Relaxed structures from a DFT study of interstitial O in a stack of monoclinic HfO2(010) between TiN(001) electrodes

They can include metastable forms and reference structures, such as a clean host or a free molecule. Learned potentials proposed many of the starting structures, and made any amorphous part.

A periodic cell (Hf56N60O113Ti60), relaxed in r2SCAN:
289
Lattice="10.59 0 0 3.6134 10.0883 0 0.1023 0.1834 29.9502" pbc="T T T"
N 9.419 0.224 0.046
Ti 7.391 0.626 0.024
N 5.302 1.064 0.027
Ti 9.709 2.352 0.032
Ti 5.707 3.173 0.021
N 12.427 6.143 0.012
Ti 6.279 7.388 0.007
N 10.717 8.647 0.046
Ti 1.489 4.101 0.051
Ti 4.477 9.822 0.057
Ti 12.701 8.23 0.153
N 3.259 1.486 2.047
Ti 3.581 3.612 2.036
Ti 9.438 0.272 2.137
N 7.382 0.663 2.129
Ti 5.316 1.042 2.097
Ti 1.215 1.911 2.069
N 9.77 2.358 2.077
Ti 7.722 2.782 2.06
N 5.645 3.184 2.082
N 1.535 4.019 2.1
Ti 10.085 4.475 2.084
N 8.022 4.886 2.057
Ti 5.966 5.307 2.071
N 3.901 5.701 2.082
Ti 12.43 6.106 2.128
N 10.382 6.554 2.113
Ti 8.32 6.967 2.08
N 6.27 7.371 2.09
Ti 4.226 7.781 2.082
N 12.741 8.228 2.119
N 8.616 9.043 2.092
Ti 6.568 9.454 2.1
N 4.51 9.894 2.104
Ti 10.657 8.636 2.151
N 5.135 0.909 4.046
N 7.898 2.922 4.01
Ti 5.628 3.239 4.098
N 9.411 0.255 4.236
Ti 7.37 0.664 4.23
Ti 3.251 1.496 4.201
N 1.222 1.917 4.19
Ti 9.778 2.359 4.205
N 3.611 3.589 4.216
Ti 1.548 4.033 4.201
N 10.094 4.468 4.234
Ti 8.029 4.889 4.227
N 5.955 5.259 4.229
N 12.435 6.125 4.247
N 8.321 6.959 4.238
Ti 6.253 7.358 4.228
N 4.207 7.796 4.208
Ti 8.616 9.024 4.24
N 6.549 9.457 4.225
Ti 4.511 9.889 4.197
Ti 3.903 5.689 4.251
Ti 10.382 6.551 4.263
Ti 12.739 8.227 4.256
N 10.683 8.673 4.268
O 6.472 2.003 5.277
Ti 9.474 0.237 6.343
N 3.285 1.494 6.332
Ti 1.231 1.933 6.299
N 9.74 2.353 6.334
N 6.261 7.375 6.346
Ti 4.217 7.792 6.328
N 12.752 8.22 6.35
N 4.522 9.9 6.32
Ti 5.296 1.076 6.391
Ti 7.714 2.805 6.415
Ti 3.572 3.599 6.383
N 1.531 4.022 6.35
Ti 10.067 4.459 6.403
N 8.001 4.845 6.366
Ti 5.943 5.292 6.398
N 3.89 5.703 6.362
Ti 12.424 6.115 6.382
N 10.377 6.54 6.361
Ti 8.324 6.944 6.419
Ti 10.678 8.614 6.419
N 8.624 9.084 6.365
Ti 6.567 9.472 6.365
N 7.496 0.502 6.543
N 5.509 3.363 6.694
Ti 3.236 1.52 8.416
N 1.226 1.923 8.376
Ti 9.809 2.268 8.399
Ti 1.541 3.992 8.415
Ti 7.929 4.795 8.443
Ti 3.893 5.705 8.434
Ti 10.423 6.513 8.402
Ti 6.189 7.368 8.405
N 4.212 7.805 8.42
Ti 12.823 8.271 8.396
Ti 8.623 9.145 8.399
Ti 4.524 9.906 8.39
N 9.488 0.237 8.517
Ti 7.404 0.777 8.48
N 5.322 1.078 8.461
N 7.69 2.776 8.474
N 3.509 3.59 8.539
N 10.056 4.432 8.603
N 5.931 5.298 8.64
N 12.435 6.154 8.576
N 8.347 6.959 8.566
N 10.673 8.658 8.589
N 6.576 9.455 8.554
Ti 5.575 3.154 8.663
O 3.206 1.335 10.458
O 9.93 2.249 10.492
O 3.836 5.64 10.532
O 6.386 7.337 10.524
O 4.524 9.885 10.472
O 7.716 0.625 10.57
O 12.089 4.245 10.625
O 7.984 4.921 10.616
O 12.658 8.341 10.587
O 5.229 3.348 10.68
O 10.44 6.579 10.703
Hf 8.335 6.903 10.714
Hf 10.653 8.932 10.741
O 8.589 8.988 10.741
Hf 9.998 4.148 10.784
Hf 6.433 9.5 10.779
Hf 12.616 6.302 10.893
Hf 9.714 0.324 11.166
Hf 5.714 5.247 11.262
Hf 3.214 3.068 11.367
O 5.268 6.665 12.621
O 1.674 2.669 12.711
O 9.703 4.201 12.816
O 11 9.001 12.813
O 6.291 9.337 12.838
O 9.325 1.386 12.926
O 4.187 1.714 12.888
O 4.104 4.274 12.85
O 6.75 4.295 12.9
O 12.557 6.171 12.885
O 8.524 6.82 12.868
O 3.345 9.11 12.866
Hf 4.812 8.062 13.798
Hf 10.729 2.719 13.859
Hf 5.435 3.028 13.865
Hf 9.902 7.822 14.008
Hf 8.234 5.021 14.132
Hf 3.749 0.285 14.258
Hf 2.89 5.179 14.316
Hf 12.696 9.96 14.293
O 5.566 1.191 14.886
O 9.975 6.116 14.941
O 10.754 1.033 14.992
O 4.481 6.268 15.027
O 1.498 3.807 15.236
O 8.59 8.844 15.159
O 4.21 3.723 15.403
O 9.432 3.711 15.378
O 6.828 3.763 15.35
O 11.246 8.74 15.392
O 5.985 8.872 15.36
O 3.321 8.719 15.473
O 7.289 6.255 15.586
O 8.174 1.139 15.715
O 2.817 1.249 15.685
O 12.566 6.205 15.827
Hf 6.46 0.151 16.391
Hf 10.88 5.111 16.442
Hf 5.589 5.195 16.379
Hf 4.726 10.161 16.479
Hf 8.166 2.878 16.842
Hf 7.316 7.918 16.81
Hf 2.872 2.918 16.878
Hf 12.618 7.904 16.923
O 6.437 1.834 17.518
O 1.148 1.85 17.519
O 5.631 6.897 17.517
O 10.865 6.856 17.552
O 8.75 9.298 17.782
O 4.307 4.301 17.888
O 9.592 4.259 17.898
O 3.464 9.323 17.948
O 1.658 4.28 17.964
O 6.948 4.29 17.959
O 6.125 9.328 17.967
O 11.391 9.325 17.999
O 3.799 1.845 18.316
O 9.069 1.826 18.35
O 8.236 6.868 18.309
O 2.957 6.874 18.386
Hf 5.541 2.917 19.005
Hf 10.808 2.887 19.018
Hf 4.695 7.926 19.035
Hf 9.955 7.934 18.997
Hf 8.233 5.125 19.439
Hf 7.397 10.197 19.424
Hf 2.958 5.136 19.461
Hf 12.672 10.191 19.457
O 5.531 1.162 20.097
O 10.804 1.157 20.092
O 4.694 6.184 20.104
O 9.961 6.204 20.114
O 6.829 3.742 20.474
O 1.529 3.757 20.46
O 5.958 8.817 20.462
O 8.603 8.816 20.529
O 11.245 8.796 20.5
O 9.461 3.739 20.556
O 4.187 3.752 20.571
O 3.317 8.802 20.566
O 2.883 1.153 20.901
O 7.302 6.204 20.886
O 12.646 6.201 20.947
O 8.166 1.15 20.97
Hf 1.121 0.153 21.587
Hf 5.618 5.14 21.604
Hf 10.896 5.147 21.571
Hf 10.038 10.217 21.607
Hf 2.901 2.851 22.043
Hf 7.313 7.92 21.99
Hf 12.627 7.943 22.025
Hf 8.228 2.857 22.106
O 1.16 1.871 22.676
O 10.933 6.835 22.742
O 5.581 6.888 22.699
O 6.463 1.801 22.817
O 9.611 4.35 23.024
O 1.752 4.264 23.091
O 4.322 4.287 23.102
O 6.947 4.252 23.098
O 6.126 9.344 23.067
O 8.73 9.347 23.077
O 11.408 9.312 23.117
O 3.449 9.405 23.052
O 8.254 6.863 23.422
O 9.276 1.834 23.538
O 3.74 1.835 23.598
O 2.953 6.969 23.584
Hf 10.887 3.052 24.203
Hf 9.943 7.909 24.157
Hf 4.711 8.111 24.159
Hf 5.468 2.905 24.266
Hf 3.004 5.216 24.539
Hf 8.178 5.154 24.587
Hf 7.342 10.078 24.624
Hf 12.622 10.108 24.646
O 5.202 1.252 25.518
O 11.864 4.8 25.454
O 4.735 6.555 25.517
O 0.917 1.831 25.618
O 9.377 3.779 25.618
O 6.802 3.919 25.595
O 9.624 6.351 25.567
O 8.559 8.719 25.58
O 11.154 8.88 25.562
O 5.866 9.067 25.608
O 4.139 3.96 25.707
O 3.3 8.863 25.685
O 7.974 1.352 25.754
Hf 10.006 10.15 26.61
Hf 6.033 5.432 26.904
Hf 10.529 4.862 27.04
Hf 7.916 2.86 27.211
Hf 8.497 7.267 27.218
Hf 4.559 8.121 27.219
Hf 1.168 1.816 27.604
O 8.138 5.063 27.714
O 6.436 7.359 27.737
O 3.19 1.808 27.777
Hf 3.718 3.742 27.759
O 4.118 5.919 27.834
O 9.888 2.79 27.86
O 5.838 3.506 27.866
O 1.646 4.029 27.866
O 10.391 6.655 27.912
O 4.499 9.983 27.922
O 7.34 1.068 28.044
O 8.908 9.152 27.964
N 4.281 7.986 29.739
N 7.82 2.974 29.848
Ti 3.403 1.538 29.939
N 1.294 2.055 29.875
N 3.691 3.784 29.871
N 10.174 4.647 29.909
Ti 8.143 5.071 29.934
N 6.062 5.472 29.939
Ti 3.99 5.978 29.932
Ti 10.508 6.748 29.929
N 8.423 7.148 29.854
Ti 8.75 9.261 29.93
N 6.681 9.641 29.938

A periodic cell (Hf56N60O113Ti60), relaxed in r2SCAN:
289
Lattice="10.59 0 0 3.6134 10.0883 0 0.1023 0.1834 29.9502" pbc="T T T"
N 9.414 0.235 0.045
Ti 7.385 0.66 0.035
N 5.298 1.097 0.04
Ti 5.705 3.175 0.024
Ti 8.032 4.891 0.011
N 5.958 5.295 0.003
N 12.422 6.142 0
Ti 6.275 7.41 0.006
N 10.724 8.639 0.036
N 6.579 9.47 -0.002
Ti 9.694 2.346 0.059
Ti 1.472 4.094 0.052
Ti 12.706 8.238 0.129
Ti 4.48 9.832 0.059
Ti 3.581 3.628 2.044
Ti 9.431 0.263 2.134
N 7.379 0.672 2.122
Ti 5.31 1.087 2.11
N 3.248 1.512 2.052
Ti 1.194 1.924 2.076
N 9.741 2.357 2.108
Ti 7.69 2.792 2.096
N 5.637 3.221 2.071
N 1.521 4.021 2.097
Ti 10.063 4.448 2.084
N 8.007 4.877 2.088
Ti 5.959 5.325 2.084
N 3.9 5.713 2.081
Ti 12.424 6.105 2.111
N 10.376 6.526 2.084
Ti 8.325 6.963 2.073
N 6.28 7.386 2.09
Ti 4.242 7.788 2.062
N 12.758 8.22 2.092
Ti 10.665 8.63 2.133
N 8.623 9.069 2.105
Ti 6.583 9.487 2.112
N 4.513 9.905 2.106
N 5.195 1.338 4.073
N 10.813 8.41 4.091
N 9.411 0.253 4.24
Ti 7.407 0.739 4.169
Ti 3.236 1.53 4.209
N 1.213 1.927 4.195
Ti 9.768 2.366 4.22
N 7.69 2.774 4.231
Ti 5.622 3.259 4.179
N 3.569 3.631 4.202
Ti 1.517 4.023 4.195
N 10.059 4.441 4.241
Ti 8.007 4.873 4.225
N 5.949 5.303 4.221
Ti 3.908 5.715 4.227
N 12.442 6.108 4.237
N 8.321 6.972 4.242
Ti 6.244 7.37 4.248
N 4.213 7.805 4.207
Ti 12.772 8.208 4.239
Ti 8.605 8.988 4.153
N 6.596 9.482 4.236
Ti 4.517 9.904 4.207
Ti 10.379 6.493 4.271
O 9.801 9.916 5.271
N 3.292 1.499 6.325
Ti 1.228 1.939 6.3
N 9.765 2.36 6.344
Ti 3.583 3.588 6.334
N 1.53 4.029 6.34
N 3.89 5.702 6.341
Ti 4.199 7.801 6.338
N 12.724 8.24 6.34
N 4.517 9.909 6.33
Ti 9.463 0.243 6.357
Ti 5.334 1.141 6.351
Ti 7.687 2.809 6.368
N 5.63 3.18 6.384
Ti 10.065 4.458 6.421
N 7.999 4.86 6.37
Ti 5.941 5.269 6.366
Ti 12.42 6.14 6.378
N 10.379 6.565 6.368
Ti 8.325 6.914 6.433
N 6.245 7.366 6.353
Ti 10.673 8.646 6.425
Ti 6.551 9.49 6.367
N 7.557 0.807 6.61
N 8.464 8.912 6.607
Ti 3.23 1.524 8.402
N 1.235 1.937 8.383
Ti 9.839 2.309 8.403
Ti 1.563 3.994 8.4
Ti 7.926 4.781 8.44
Ti 3.898 5.686 8.408
Ti 10.408 6.503 8.414
Ti 6.171 7.337 8.402
N 4.205 7.802 8.42
Ti 12.831 8.287 8.395
Ti 4.515 9.925 8.397
N 9.484 0.264 8.539
Ti 7.398 0.856 8.524
N 5.324 1.112 8.451
N 7.673 2.807 8.505
N 3.543 3.593 8.479
Ti 8.602 9.187 8.458
Ti 5.563 3.188 8.635
N 10.062 4.433 8.602
N 5.925 5.266 8.581
N 12.441 6.158 8.573
N 8.34 6.942 8.591
N 10.665 8.691 8.572
N 6.564 9.458 8.575
O 3.207 1.328 10.457
O 9.941 2.261 10.507
O 3.855 5.632 10.512
O 6.376 7.315 10.53
O 4.52 9.887 10.478
O 7.708 0.623 10.6
O 5.231 3.34 10.635
O 12.108 4.236 10.618
O 7.979 4.915 10.617
O 12.663 8.34 10.58
O 10.446 6.575 10.71
Hf 8.327 6.892 10.728
Hf 10.666 8.913 10.742
O 8.591 8.973 10.742
Hf 10.013 4.163 10.786
Hf 6.418 9.493 10.786
Hf 12.637 6.295 10.872
Hf 9.709 0.34 11.162
Hf 5.713 5.232 11.283
Hf 3.218 3.05 11.381
O 5.265 6.657 12.631
O 1.684 2.675 12.724
O 9.709 4.202 12.819
O 4.13 4.266 12.838
O 10.995 8.988 12.814
O 6.291 9.33 12.846
O 9.324 1.389 12.933
O 4.191 1.707 12.892
O 6.759 4.274 12.903
O 12.579 6.154 12.87
O 8.518 6.812 12.881
O 3.344 9.11 12.867
Hf 4.807 8.06 13.803
Hf 10.728 2.717 13.863
Hf 5.444 3.015 13.878
Hf 9.899 7.818 14.014
Hf 8.238 5.015 14.137
Hf 3.749 0.277 14.265
Hf 2.895 5.171 14.313
Hf 12.697 9.958 14.294
O 5.569 1.18 14.889
O 9.978 6.11 14.944
O 10.755 1.03 14.994
O 4.48 6.262 15.032
O 1.5 3.803 15.24
O 8.588 8.839 15.167
O 4.21 3.716 15.399
O 9.434 3.705 15.38
O 6.83 3.759 15.357
O 11.246 8.737 15.394
O 5.984 8.868 15.364
O 3.322 8.715 15.474
O 7.291 6.25 15.592
O 8.176 1.136 15.72
O 2.819 1.245 15.689
O 12.567 6.202 15.818
Hf 6.464 0.146 16.4
Hf 10.884 5.106 16.445
Hf 5.59 5.192 16.384
Hf 4.726 10.158 16.483
Hf 8.168 2.874 16.848
Hf 7.317 7.913 16.815
Hf 2.873 2.915 16.881
Hf 12.619 7.899 16.923
O 1.149 1.848 17.521
O 6.439 1.831 17.523
O 5.632 6.894 17.521
O 10.868 6.852 17.553
O 8.751 9.295 17.787
O 4.308 4.297 17.888
O 9.593 4.256 17.9
O 3.464 9.319 17.949
O 1.66 4.277 17.966
O 6.949 4.287 17.964
O 6.125 9.325 17.97
O 11.393 9.32 18.001
O 3.8 1.842 18.319
O 8.237 6.864 18.311
O 9.07 1.822 18.354
O 2.958 6.869 18.386
Hf 5.541 2.914 19.009
Hf 10.808 2.884 19.023
Hf 4.695 7.924 19.039
Hf 9.956 7.93 19.001
Hf 8.233 5.122 19.444
Hf 7.398 10.194 19.428
Hf 2.958 5.134 19.465
Hf 12.672 10.188 19.462
O 5.53 1.16 20.101
O 10.804 1.154 20.096
O 4.693 6.182 20.106
O 9.961 6.201 20.116
O 6.828 3.74 20.477
O 1.528 3.755 20.462
O 5.957 8.815 20.465
O 8.604 8.813 20.532
O 11.244 8.794 20.502
O 4.186 3.75 20.572
O 9.461 3.737 20.558
O 3.317 8.799 20.568
O 2.883 1.151 20.904
O 7.301 6.203 20.889
O 12.646 6.2 20.949
O 8.165 1.148 20.972
Hf 1.121 0.15 21.592
Hf 5.618 5.139 21.608
Hf 10.895 5.145 21.575
Hf 10.038 10.215 21.612
Hf 2.9 2.849 22.046
Hf 7.312 7.918 21.994
Hf 12.626 7.942 22.03
Hf 8.226 2.856 22.11
O 1.16 1.869 22.68
O 10.932 6.834 22.745
O 5.58 6.887 22.702
O 6.461 1.8 22.82
O 9.609 4.348 23.026
O 1.75 4.262 23.091
O 4.319 4.286 23.104
O 6.944 4.251 23.1
O 6.125 9.343 23.07
O 8.73 9.345 23.081
O 11.407 9.31 23.12
O 3.447 9.404 23.055
O 8.253 6.862 23.424
O 9.274 1.833 23.539
O 3.739 1.833 23.601
O 2.951 6.968 23.588
Hf 10.883 3.051 24.206
Hf 9.942 7.908 24.164
Hf 4.71 8.111 24.166
Hf 5.465 2.904 24.27
Hf 2.999 5.215 24.541
Hf 8.172 5.156 24.592
Hf 7.342 10.076 24.629
Hf 12.621 10.109 24.652
O 5.198 1.252 25.523
O 11.856 4.794 25.453
O 4.733 6.554 25.52
O 0.902 1.83 25.624
O 9.369 3.778 25.619
O 6.795 3.921 25.598
O 9.619 6.351 25.57
O 8.558 8.719 25.586
O 11.152 8.88 25.566
O 5.865 9.069 25.61
O 4.131 3.956 25.707
O 3.298 8.865 25.69
O 7.971 1.353 25.755
Hf 10.004 10.151 26.616
Hf 6.033 5.437 26.909
Hf 10.518 4.859 27.038
Hf 7.91 2.863 27.211
Hf 8.492 7.273 27.229
Hf 4.553 8.123 27.23
Hf 1.156 1.824 27.611
O 8.132 5.065 27.717
O 6.432 7.363 27.743
O 3.181 1.815 27.786
Hf 3.709 3.748 27.761
O 4.117 5.921 27.835
O 9.875 2.795 27.871
O 5.832 3.515 27.873
O 1.637 4.032 27.866
O 10.392 6.656 27.906
O 4.502 9.99 27.926
O 7.334 1.075 28.046
O 8.904 9.162 27.972
N 4.282 7.992 29.731
N 8.423 7.153 29.844
Ti 3.393 1.555 29.942
N 1.288 2.065 29.88
N 7.805 2.975 29.871
N 3.687 3.791 29.87
N 10.167 4.652 29.918
Ti 4.001 5.98 29.935
Ti 10.509 6.745 29.904
Ti 8.745 9.258 29.944

A periodic cell (Hf56N60O113Ti60), relaxed in r2SCAN:
289
Lattice="10.59 0 0 3.6134 10.0883 0 0.1023 0.1834 29.9502" pbc="T T T"
N 9.433 0.23 0.04
Ti 7.398 0.635 0.025
N 5.331 1.066 0.038
Ti 3.31 1.367 0.004
Ti 9.723 2.337 0.047
Ti 5.721 3.147 0.034
Ti 1.502 4.097 0.043
Ti 8.047 4.881 0.006
N 10.73 8.647 0.041
Ti 4.501 9.821 0.043
Ti 12.715 8.23 0.133
Ti 3.603 3.605 2.035
Ti 9.456 0.253 2.127
N 7.401 0.658 2.11
Ti 5.336 1.062 2.122
N 3.291 1.489 2.067
Ti 1.236 1.903 2.064
N 9.773 2.35 2.092
Ti 7.726 2.772 2.093
N 5.665 3.178 2.059
N 1.547 4.015 2.09
Ti 10.09 4.465 2.086
N 8.033 4.865 2.066
Ti 5.98 5.29 2.077
N 3.917 5.7 2.058
Ti 12.442 6.108 2.106
N 10.395 6.546 2.101
Ti 8.342 6.959 2.083
N 6.292 7.375 2.062
Ti 4.241 7.79 2.056
N 12.758 8.222 2.102
Ti 10.686 8.632 2.141
N 8.647 9.056 2.103
Ti 6.6 9.472 2.096
N 4.536 9.896 2.089
Ti 5.661 3.184 4.096
N 9.461 0.242 4.205
Ti 7.401 0.668 4.236
N 5.351 1.084 4.217
Ti 3.305 1.519 4.194
N 1.244 1.918 4.179
Ti 9.775 2.351 4.195
N 7.714 2.761 4.213
N 3.617 3.595 4.199
Ti 1.562 4.016 4.192
N 10.087 4.44 4.226
Ti 8.035 4.856 4.176
N 5.976 5.274 4.176
Ti 3.918 5.682 4.183
N 12.452 6.119 4.219
Ti 10.387 6.534 4.248
N 8.344 6.958 4.219
Ti 6.289 7.374 4.189
N 4.23 7.802 4.168
Ti 12.758 8.218 4.209
N 10.704 8.644 4.24
Ti 8.657 9.054 4.223
N 6.596 9.486 4.205
Ti 4.547 9.91 4.178
O 5.672 3.185 6.224
Ti 9.465 0.254 6.292
N 7.412 0.656 6.322
Ti 5.366 1.026 6.308
N 3.314 1.511 6.304
Ti 1.243 1.935 6.275
N 9.778 2.336 6.306
Ti 7.757 2.744 6.322
N 1.57 4.014 6.323
N 8.023 4.84 6.345
Ti 5.984 5.348 6.253
N 3.917 5.702 6.281
Ti 12.454 6.117 6.344
N 10.398 6.532 6.341
N 6.285 7.394 6.276
Ti 4.222 7.799 6.272
N 12.76 8.228 6.304
N 8.655 9.065 6.323
Ti 6.598 9.465 6.326
N 4.545 9.912 6.289
Ti 3.58 3.617 6.356
Ti 10.115 4.415 6.373
Ti 8.351 6.955 6.373
Ti 10.697 8.651 6.359
N 5.912 5.494 8.241
Ti 3.839 5.734 8.33
Ti 6.2 7.487 8.31
Ti 12.829 8.263 8.347
N 9.495 0.236 8.446
Ti 7.442 0.711 8.37
N 5.365 1.036 8.433
Ti 3.293 1.501 8.37
N 1.274 1.921 8.368
Ti 9.863 2.274 8.375
N 7.665 2.703 8.436
Ti 1.606 3.975 8.399
Ti 7.934 4.681 8.45
Ti 10.461 6.5 8.373
N 4.219 7.825 8.36
Ti 8.636 9.117 8.359
Ti 4.531 9.924 8.354
N 3.743 3.538 8.478
N 12.454 6.144 8.547
N 8.355 6.914 8.532
N 10.693 8.651 8.536
N 6.596 9.496 8.53
N 10.069 4.405 8.585
Ti 5.649 2.85 9.222
N 6.16 4.758 9.356
O 7.727 0.609 10.527
O 3.227 1.295 10.461
O 9.955 2.22 10.469
O 3.865 5.617 10.457
O 6.388 7.288 10.477
O 4.518 9.871 10.455
O 1.584 4.238 10.602
O 12.683 8.346 10.555
O 8.231 4.868 10.68
O 10.487 6.601 10.68
Hf 8.336 6.843 10.663
Hf 10.656 8.909 10.702
O 8.597 8.951 10.708
Hf 10.099 4.108 10.832
Hf 6.421 9.45 10.765
Hf 12.66 6.313 10.873
O 5.263 3.074 11.024
Hf 9.706 0.325 11.167
Hf 5.618 5.227 11.395
Hf 3.115 2.961 11.47
O 5.179 6.748 12.595
O 1.533 2.595 12.659
O 10.985 8.995 12.795
O 6.274 9.336 12.843
O 9.268 1.396 12.941
O 9.717 4.202 12.854
O 4.054 4.288 12.852
O 6.728 4.319 12.95
O 12.565 6.176 12.867
O 8.503 6.814 12.872
O 3.318 9.142 12.87
O 4.028 1.729 13.002
Hf 4.772 8.108 13.82
Hf 10.665 2.704 13.907
Hf 5.406 3.005 13.87
Hf 9.88 7.821 13.991
Hf 8.233 5.035 14.141
Hf 3.714 0.243 14.305
Hf 2.874 5.21 14.333
Hf 12.65 9.958 14.293
O 5.563 1.162 14.856
O 9.975 6.123 14.942
O 10.723 1.012 15.011
O 4.479 6.275 15.026
O 1.481 3.808 15.222
O 8.577 8.821 15.184
O 4.188 3.723 15.397
O 6.797 3.745 15.364
O 9.407 3.718 15.404
O 11.222 8.74 15.391
O 5.965 8.874 15.379
O 3.292 8.711 15.475
O 7.284 6.244 15.606
O 8.154 1.138 15.73
O 2.802 1.235 15.726
O 12.55 6.209 15.843
Hf 6.441 0.143 16.401
Hf 5.575 5.188 16.383
Hf 10.862 5.114 16.454
Hf 4.703 10.163 16.506
Hf 7.302 7.907 16.831
Hf 2.855 2.92 16.886
Hf 8.137 2.877 16.858
Hf 12.596 7.911 16.935
O 6.403 1.833 17.518
O 1.12 1.859 17.522
O 5.613 6.893 17.524
O 10.842 6.86 17.558
O 8.73 9.299 17.795
O 4.289 4.3 17.887
O 9.573 4.262 17.91
O 1.64 4.284 17.965
O 6.928 4.289 17.971
O 3.442 9.323 17.957
O 6.105 9.324 17.98
O 11.37 9.328 18.005
O 3.772 1.85 18.332
O 8.218 6.867 18.326
O 9.043 1.828 18.364
O 2.938 6.876 18.394
Hf 5.521 2.917 19.017
Hf 10.788 2.891 19.032
Hf 4.679 7.923 19.047
Hf 9.939 7.935 19.013
Hf 7.382 10.196 19.434
Hf 2.943 5.137 19.468
Hf 8.218 5.121 19.453
Hf 12.655 10.192 19.47
O 5.519 1.161 20.103
O 10.791 1.156 20.097
O 4.681 6.182 20.109
O 9.949 6.203 20.123
O 6.815 3.741 20.482
O 1.515 3.759 20.462
O 5.945 8.815 20.472
O 8.591 8.816 20.538
O 11.233 8.796 20.506
O 9.448 3.739 20.566
O 4.173 3.753 20.575
O 3.305 8.802 20.573
O 2.872 1.152 20.91
O 7.291 6.204 20.896
O 8.155 1.15 20.98
O 12.637 6.202 20.953
Hf 1.111 0.153 21.597
Hf 5.609 5.141 21.614
Hf 10.887 5.148 21.581
Hf 10.027 10.219 21.619
Hf 7.303 7.92 22.002
Hf 12.62 7.943 22.037
Hf 2.894 2.85 22.052
Hf 8.219 2.857 22.12
O 1.152 1.874 22.68
O 10.924 6.837 22.747
O 5.571 6.889 22.705
O 6.454 1.803 22.824
O 9.604 4.351 23.032
O 1.746 4.266 23.093
O 4.314 4.288 23.106
O 6.939 4.254 23.105
O 6.118 9.347 23.075
O 8.722 9.347 23.085
O 11.4 9.313 23.123
O 3.441 9.405 23.059
O 8.246 6.865 23.431
O 9.272 1.834 23.541
O 3.735 1.835 23.602
O 2.945 6.97 23.593
Hf 10.882 3.054 24.212
Hf 9.937 7.91 24.168
Hf 4.705 8.112 24.173
Hf 5.462 2.909 24.277
Hf 3 5.216 24.548
Hf 8.174 5.157 24.598
Hf 7.338 10.079 24.634
Hf 12.621 10.108 24.654
O 5.198 1.253 25.522
O 11.858 4.792 25.456
O 4.738 6.552 25.523
O 0.91 1.824 25.616
O 9.375 3.777 25.624
O 6.8 3.923 25.601
O 9.625 6.351 25.572
O 8.557 8.721 25.589
O 11.152 8.881 25.568
O 5.866 9.066 25.613
O 7.969 1.356 25.748
O 4.132 3.95 25.704
O 3.298 8.863 25.693
Hf 10.006 10.154 26.615
Hf 6.048 5.431 26.928
Hf 10.53 4.855 27.051
Hf 7.923 2.858 27.211
Hf 8.507 7.269 27.232
Hf 4.56 8.112 27.233
Hf 1.177 1.815 27.604
O 8.15 5.059 27.72
O 6.446 7.364 27.74
O 3.202 1.798 27.77
Hf 3.73 3.725 27.756
O 4.127 5.907 27.83
O 9.892 2.786 27.866
O 5.849 3.495 27.867
O 1.657 4.023 27.861
O 10.405 6.653 27.91
O 4.512 9.983 27.918
O 7.359 1.064 28.04
O 8.919 9.156 27.971
N 4.301 7.982 29.714
N 8.438 7.147 29.842
N 1.308 2.054 29.866
N 7.83 2.962 29.867
N 3.709 3.775 29.866
N 10.188 4.641 29.912
N 6.082 5.468 29.924
Ti 4.011 5.966 29.924
N 12.542 6.32 29.943
Ti 10.522 6.745 29.921
Ti 6.403 7.576 29.941
Ti 8.77 9.267 29.943
N 6.699 9.641 29.941
